Relaxed surfaces of MgCaSi2O6 (C2/c)

Miller indices refer to the conventional cell with roughly a = 9.7 Å, b = 8.9 Å, c = 5.2 Å, beta = 105.6°. A slab's termination, or an adsorbate's site, needn't be the most stable one. Unless it was free, the lattice is the bulk crystal's, which may come from another functional.

A (13-1) slab (10 Ca, 10 Mg, 60 O and 20 Si atoms), relaxed in r2SCAN+rVV10:
100
Lattice="9.1963 0 0 2.9068 9.2676 0 0 0 26.7519" pbc="T T F"
O 9.147 0.034 6.716
O 1.738 2.023 7.316
O 4.88 0.669 7.546
O 9.998 7.081 7.491
Si 1.108 0.594 7.617
O 5.672 4.671 7.578
Ca 7.264 0.06 7.846
Mg 5.143 2.618 7.88
Ca 8.01 5.662 7.95
O 5.277 8.825 8.048
O 3.362 6.209 8.373
Si 6.849 9.028 8.486
Mg 1.943 3.367 8.557
Si 10.935 6.442 8.598
Si 4.602 5.114 8.706
O 6.7 2.207 8.932
O 7.406 7.566 8.905
O 3.83 3.662 8.998
O 10.238 5.028 8.968
O 0.304 0.603 9.143
O 10.909 7.508 9.925
O 3.841 0.653 9.96
O 5.299 5.73 10.013
O 7.883 4.361 10.054
O 1.382 2.711 10.336
Si 7.172 2.926 10.268
Ca 4.284 7.729 10.305
Si 0.492 1.382 10.565
Mg 7.081 6.084 10.847
O 8.175 1.849 11.041
Mg 9.813 4.524 10.959
O 8.918 8.962 11.12
Ca 3.497 2.948 11.212
Si 9.977 7.669 11.296
Si 7.296 9.153 11.292
O 5.97 3.103 11.429
O 9.074 6.352 11.486
O 1.126 0.354 11.592
O 2.483 5.032 11.594
O 6.485 7.83 11.592
O 4.227 1 12.521
O 10.851 8.132 12.547
O 4.169 6.908 12.62
O 6.768 5.337 12.729
O 9.361 3.717 12.767
Si 3.346 5.56 12.819
Si 5.985 3.949 12.899
Ca 6.991 0.96 12.978
O 4.368 4.263 13.144
Mg 3.5 8.723 13.282
Mg 6.051 7.17 13.47
O 2.276 2.362 13.608
Ca 8.85 5.665 13.774
Si 3.299 1.065 13.933
Si 9.855 2.676 13.852
O 9.073 1.288 14.023
O 6.48 2.908 13.985
O 5.382 8.985 14.132
O 2.417 5.626 14.231
O 7.896 7.761 14.204
O 4.162 1.593 15.157
O 5.518 6.271 15.159
O 3.066 8.063 15.16
O 6.766 0.273 15.266
O 9.87 3.523 15.323
Ca 3.147 3.677 15.54
Si 2.255 6.74 15.459
Si 8.771 8.224 15.456
O 9.829 6.931 15.632
O 7.665 4.776 15.711
Mg 6.028 2.102 15.793
Mg 8.759 0.541 15.905
Si 6.152 5.243 16.187
O 5.262 3.914 16.416
Ca 5.267 8.164 16.447
Si 8.668 3.699 16.484
O 1.346 0.895 16.739
O 7.958 2.264 16.697
O 2.804 5.972 16.792
O 7.838 8.385 16.827
O 6.341 6.023 17.609
O 5.602 1.597 17.784
O 2.814 2.963 17.754
O 9.14 4.418 17.82
O 11.341 8.327 17.847
Si 2.042 1.511 18.046
Si 4.906 0.184 18.154
Mg 4.702 3.258 18.195
Si 2.702 6.865 18.266
O 3.282 0.416 18.379
O 4.274 7.068 18.704
Ca 7.831 0.963 18.801
Mg 1.502 4.007 18.872
Ca 8.576 6.565 18.906
Si 5.536 6.031 19.135
O 0.972 1.955 19.173
O 10.961 5.956 19.206
O 8.749 8.812 19.261
O 4.906 4.603 19.436
O 6.693 6.592 20.035

A (110) slab (6 Ca, 6 Mg, 36 O and 12 Si atoms), relaxed in r2SCAN+rVV10 with the first 26 atoms held:
60
Lattice="5.2397 0 0 1.3197 6.4456 0 0 0 33.9744" pbc="T T F"
O 4.669 2.456 13.063
Mg 3.93 0.554 13.185
O 4.381 5.125 13.592
O 2.179 1.32 13.946
Mg 2.63 5.892 14.354
O 1.891 3.99 14.476
Si 2.171 2.519 15.008
O 4.799 0.248 15.078
Ca 5.25 4.605 15.712
O 3.576 2.503 15.908
Si 4.791 1.373 16.218
O 0.956 2.271 16.152
O 3.368 5.873 16.26
O 4.511 0.921 17.715
O 1.683 4.522 17.822
Si 3.088 5.421 17.757
O 4.303 4.291 18.066
Ca 2.63 2.189 18.262
O 1.761 0.1 18.896
Si 5.708 4.275 18.967
O 0.749 2.804 19.499
Mg 5.25 0.902 19.621
O 5.7 5.473 20.028
O 3.499 1.668 20.382
Mg 3.949 6.24 20.79
O 3.211 4.338 20.912
O 0.702 0.869 7.463
O 5.88 3.664 7.984
Mg 1.235 5.638 8.061
Si 0.83 2.114 8.414
O 4.771 6.204 8.761
O 2.251 2.12 9.339
Ca 4.019 4.185 9.383
O 4.849 1.929 9.633
Si 3.44 1.006 9.746
O 2.113 5.444 9.825
O 3.186 0.662 11.285
Si 1.772 5.045 11.324
O 5.581 4.18 11.377
O 2.968 3.908 11.658
Ca 1.286 1.828 11.779
O 1.756 6.186 12.445
Si 4.38 3.919 12.546
Si 3.499 2.874 21.429
O 0.884 0.608 21.53
Ca 1.353 4.966 22.195
O 4.911 2.885 22.316
O 2.298 2.614 22.597
Si 0.867 1.749 22.65
O 4.694 6.132 22.689
O 0.527 1.349 24.149
Si 4.439 5.787 24.228
O 3.03 4.864 24.341
Ca 3.86 2.609 24.592
O 5.628 4.674 24.636
O 3.109 0.59 25.213
Si 1.81 4.68 25.56
Mg 1.405 1.156 25.913
O 2 3.13 25.99
O 1.937 5.925 26.511
